Relaxed structures from a DFT study of CH3CH2NHCH3 adsorbed on Ir(111)

They can include metastable forms and reference structures, such as a clean host or a free molecule. Learned potentials proposed many of the starting structures, and made any amorphous part.

A slab (C3H9Ir96N), relaxed in rev-vdW-DF2 with the first 64 atoms held:
109
Lattice="10.9144 0 0 -5.4572 9.4522 0 0 0 30" pbc="T T F"
Ir 1.364 0.788 6
Ir 4.093 0.788 6
Ir 6.822 0.788 6
Ir 9.55 0.788 6
Ir 0 3.151 6
Ir 2.729 3.151 6
Ir 5.457 3.151 6
Ir 8.186 3.151 6
Ir -1.364 5.514 6
Ir 1.364 5.514 6
Ir 4.093 5.514 6
Ir 6.822 5.514 6
Ir -2.729 7.877 6
Ir 0 7.877 6
Ir 2.729 7.877 6
Ir 5.457 7.877 6
Ir 0 0 8.228
Ir 2.729 0 8.228
Ir 5.457 0 8.228
Ir 8.186 0 8.228
Ir -1.364 2.363 8.228
Ir 1.364 2.363 8.228
Ir 4.093 2.363 8.228
Ir 6.822 2.363 8.228
Ir -2.729 4.726 8.228
Ir 0 4.726 8.228
Ir 2.729 4.726 8.228
Ir 5.457 4.726 8.228
Ir -4.093 7.089 8.228
Ir -1.364 7.089 8.228
Ir 1.364 7.089 8.228
Ir 4.093 7.089 8.228
Ir 0 1.575 10.456
Ir 2.729 1.575 10.456
Ir 5.457 1.575 10.456
Ir 8.186 1.575 10.456
Ir -1.364 3.938 10.456
Ir 1.364 3.938 10.456
Ir 4.093 3.938 10.456
Ir 6.822 3.938 10.456
Ir -2.729 6.301 10.456
Ir 0 6.301 10.456
Ir 2.729 6.301 10.456
Ir 5.457 6.301 10.456
Ir -4.093 8.665 10.456
Ir -1.364 8.665 10.456
Ir 1.364 8.665 10.456
Ir 4.093 8.665 10.456
Ir 1.364 0.788 12.684
Ir 4.093 0.788 12.684
Ir 6.822 0.788 12.684
Ir 9.55 0.788 12.684
Ir 0 3.151 12.684
Ir 2.729 3.151 12.684
Ir 5.457 3.151 12.684
Ir 8.186 3.151 12.684
Ir -1.364 5.514 12.684
Ir 1.364 5.514 12.684
Ir 4.093 5.514 12.684
Ir 6.822 5.514 12.684
Ir -2.729 7.877 12.684
Ir 0 7.877 12.684
Ir 2.729 7.877 12.684
Ir 5.457 7.877 12.684
Ir -1.361 2.356 14.899
Ir 1.369 2.361 14.898
Ir 4.099 2.358 14.904
Ir 6.826 2.357 14.897
Ir -2.723 4.724 14.9
Ir 0.008 4.724 14.896
Ir 2.731 4.724 14.895
Ir 5.462 4.724 14.9
Ir -4.089 7.085 14.901
Ir -1.354 7.086 14.897
Ir 1.369 7.098 14.929
Ir 4.091 7.088 14.899
Ir -5.456 9.449 14.898
Ir -2.722 9.449 14.9
Ir 0.015 9.442 14.925
Ir 2.719 9.442 14.927
Ir 0.014 1.568 17.081
Ir 2.735 1.569 17.083
Ir 5.465 1.591 17.08
Ir 8.206 1.589 17.077
Ir -1.35 3.931 17.086
Ir 1.377 3.929 17.082
Ir 4.104 3.933 17.083
Ir 6.837 3.935 17.081
Ir -2.717 6.292 17.082
Ir -0.002 6.276 17.078
Ir 2.755 6.273 17.08
Ir 5.469 6.293 17.086
Ir -4.08 8.657 17.084
Ir -1.372 8.651 17.075
Ir 4.128 8.654 17.073
Ir 1.377 8.668 17.213
H 1.407 7.436 19.413
N 1.383 8.466 19.404
H 5.548 1.474 19.482
H -0.712 8.489 19.562
H 3.48 8.427 19.665
H 8.184 0.567 19.941
C 2.606 8.94 20.095
C 0.145 8.857 20.156
C 5.473 0.889 20.422
H 4.481 1.096 20.849
H 6.236 1.268 21.115
H 0.156 8.297 21.11
H 2.538 8.717 21.174

A slab (C3H9Ir96N), relaxed in rev-vdW-DF2 with the first 64 atoms held:
109
Lattice="10.9144 0 0 -5.4572 9.4522 0 0 0 30" pbc="T T F"
Ir 1.364 0.788 6
Ir 4.093 0.788 6
Ir 6.822 0.788 6
Ir 9.55 0.788 6
Ir 0 3.151 6
Ir 2.729 3.151 6
Ir 5.457 3.151 6
Ir 8.186 3.151 6
Ir -1.364 5.514 6
Ir 1.364 5.514 6
Ir 4.093 5.514 6
Ir 6.822 5.514 6
Ir -2.729 7.877 6
Ir 0 7.877 6
Ir 2.729 7.877 6
Ir 5.457 7.877 6
Ir 0 0 8.228
Ir 2.729 0 8.228
Ir 5.457 0 8.228
Ir 8.186 0 8.228
Ir -1.364 2.363 8.228
Ir 1.364 2.363 8.228
Ir 4.093 2.363 8.228
Ir 6.822 2.363 8.228
Ir -2.729 4.726 8.228
Ir 0 4.726 8.228
Ir 2.729 4.726 8.228
Ir 5.457 4.726 8.228
Ir -4.093 7.089 8.228
Ir -1.364 7.089 8.228
Ir 1.364 7.089 8.228
Ir 4.093 7.089 8.228
Ir 0 1.575 10.456
Ir 2.729 1.575 10.456
Ir 5.457 1.575 10.456
Ir 8.186 1.575 10.456
Ir -1.364 3.938 10.456
Ir 1.364 3.938 10.456
Ir 4.093 3.938 10.456
Ir 6.822 3.938 10.456
Ir -2.729 6.301 10.456
Ir 0 6.301 10.456
Ir 2.729 6.301 10.456
Ir 5.457 6.301 10.456
Ir -4.093 8.665 10.456
Ir -1.364 8.665 10.456
Ir 1.364 8.665 10.456
Ir 4.093 8.665 10.456
Ir 1.364 0.788 12.684
Ir 4.093 0.788 12.684
Ir 6.822 0.788 12.684
Ir 9.55 0.788 12.684
Ir 0 3.151 12.684
Ir 2.729 3.151 12.684
Ir 5.457 3.151 12.684
Ir 8.186 3.151 12.684
Ir -1.364 5.514 12.684
Ir 1.364 5.514 12.684
Ir 4.093 5.514 12.684
Ir 6.822 5.514 12.684
Ir -2.729 7.877 12.684
Ir 0 7.877 12.684
Ir 2.729 7.877 12.684
Ir 5.457 7.877 12.684
Ir -1.359 2.358 14.902
Ir 1.369 2.357 14.897
Ir 4.096 2.356 14.9
Ir 6.825 2.361 14.899
Ir -2.726 4.724 14.897
Ir 0.004 4.724 14.901
Ir 2.733 4.723 14.9
Ir 5.465 4.724 14.896
Ir -4.088 7.097 14.928
Ir -1.366 7.088 14.899
Ir 1.368 7.085 14.902
Ir 4.103 7.087 14.898
Ir -5.441 9.444 14.925
Ir -2.737 9.442 14.926
Ir 0.001 9.449 14.898
Ir 2.735 9.45 14.9
Ir 0.008 1.593 17.08
Ir 2.744 1.59 17.077
Ir 5.47 1.568 17.081
Ir 8.195 1.57 17.083
Ir -1.353 3.931 17.084
Ir 1.378 3.934 17.083
Ir 4.107 3.931 17.086
Ir 6.834 3.929 17.082
Ir -2.703 6.274 17.081
Ir 0.012 6.294 17.086
Ir 2.74 6.291 17.083
Ir 5.456 6.276 17.078
Ir -1.331 8.653 17.073
Ir 1.376 8.657 17.084
Ir 4.084 8.653 17.073
Ir -4.082 8.664 17.204
N -4.098 8.515 19.394
H 4.719 8.59 19.422
H -4.045 7.489 19.477
H -1.999 8.666 19.622
H 2.554 0.726 19.917
H 0.069 0.6 20.016
C 5.55 8.952 20.056
C -2.909 9.09 20.071
H -2.925 8.859 21.147
H 5.456 7.315 21.484
C 5.375 8.413 21.469
H 4.367 8.674 21.823
H -4.818 8.829 22.184

A slab (C3H9Ir96N), relaxed in rev-vdW-DF2 with the first 64 atoms held:
109
Lattice="10.9144 0 0 -5.4572 9.4522 0 0 0 30" pbc="T T F"
Ir 1.364 0.788 6
Ir 4.093 0.788 6
Ir 6.822 0.788 6
Ir 9.55 0.788 6
Ir 0 3.151 6
Ir 2.729 3.151 6
Ir 5.457 3.151 6
Ir 8.186 3.151 6
Ir -1.364 5.514 6
Ir 1.364 5.514 6
Ir 4.093 5.514 6
Ir 6.822 5.514 6
Ir -2.729 7.877 6
Ir 0 7.877 6
Ir 2.729 7.877 6
Ir 5.457 7.877 6
Ir 0 0 8.228
Ir 2.729 0 8.228
Ir 5.457 0 8.228
Ir 8.186 0 8.228
Ir -1.364 2.363 8.228
Ir 1.364 2.363 8.228
Ir 4.093 2.363 8.228
Ir 6.822 2.363 8.228
Ir -2.729 4.726 8.228
Ir 0 4.726 8.228
Ir 2.729 4.726 8.228
Ir 5.457 4.726 8.228
Ir -4.093 7.089 8.228
Ir -1.364 7.089 8.228
Ir 1.364 7.089 8.228
Ir 4.093 7.089 8.228
Ir 0 1.575 10.456
Ir 2.729 1.575 10.456
Ir 5.457 1.575 10.456
Ir 8.186 1.575 10.456
Ir -1.364 3.938 10.456
Ir 1.364 3.938 10.456
Ir 4.093 3.938 10.456
Ir 6.822 3.938 10.456
Ir -2.729 6.301 10.456
Ir 0 6.301 10.456
Ir 2.729 6.301 10.456
Ir 5.457 6.301 10.456
Ir -4.093 8.665 10.456
Ir -1.364 8.665 10.456
Ir 1.364 8.665 10.456
Ir 4.093 8.665 10.456
Ir 1.364 0.788 12.684
Ir 4.093 0.788 12.684
Ir 6.822 0.788 12.684
Ir 9.55 0.788 12.684
Ir 0 3.151 12.684
Ir 2.729 3.151 12.684
Ir 5.457 3.151 12.684
Ir 8.186 3.151 12.684
Ir -1.364 5.514 12.684
Ir 1.364 5.514 12.684
Ir 4.093 5.514 12.684
Ir 6.822 5.514 12.684
Ir -2.729 7.877 12.684
Ir 0 7.877 12.684
Ir 2.729 7.877 12.684
Ir 5.457 7.877 12.684
Ir 2.736 0 14.899
Ir 5.46 0 14.896
Ir -1.36 2.36 14.9
Ir 1.372 2.361 14.895
Ir 4.096 2.377 14.928
Ir 6.822 2.365 14.898
Ir -2.727 4.724 14.897
Ir 0.006 4.724 14.901
Ir 2.743 4.716 14.924
Ir 5.449 4.716 14.93
Ir -4.088 7.083 14.897
Ir -1.361 7.086 14.897
Ir 1.37 7.084 14.902
Ir 4.099 7.081 14.898
Ir -5.452 9.449 14.899
Ir 2.734 9.45 14.9
Ir 5.484 1.547 17.068
Ir 0.011 1.566 17.082
Ir 2.725 1.552 17.078
Ir 8.2 1.568 17.084
Ir -1.354 3.931 17.084
Ir 1.355 3.925 17.077
Ir 6.856 3.933 17.08
Ir -2.714 6.295 17.081
Ir 0.007 6.295 17.082
Ir 2.739 6.315 17.076
Ir 5.478 6.313 17.081
Ir -4.08 8.656 17.087
Ir -1.351 8.655 17.081
Ir 1.377 8.658 17.081
Ir 4.108 8.662 17.081
Ir 4.102 3.926 17.221
N 4.157 3.943 19.431
H 2.786 6.393 19.444
H 5.692 2.479 19.571
H 2.041 3.961 19.553
H 4.838 4.704 19.566
H 4.036 1.882 19.892
C 4.73 2.719 20.047
C 2.894 4.331 20.151
C 2.795 5.82 20.394
H 1.857 6.055 20.917
H 3.639 6.192 20.998
H 4.882 2.883 21.127
H 2.878 3.791 21.111
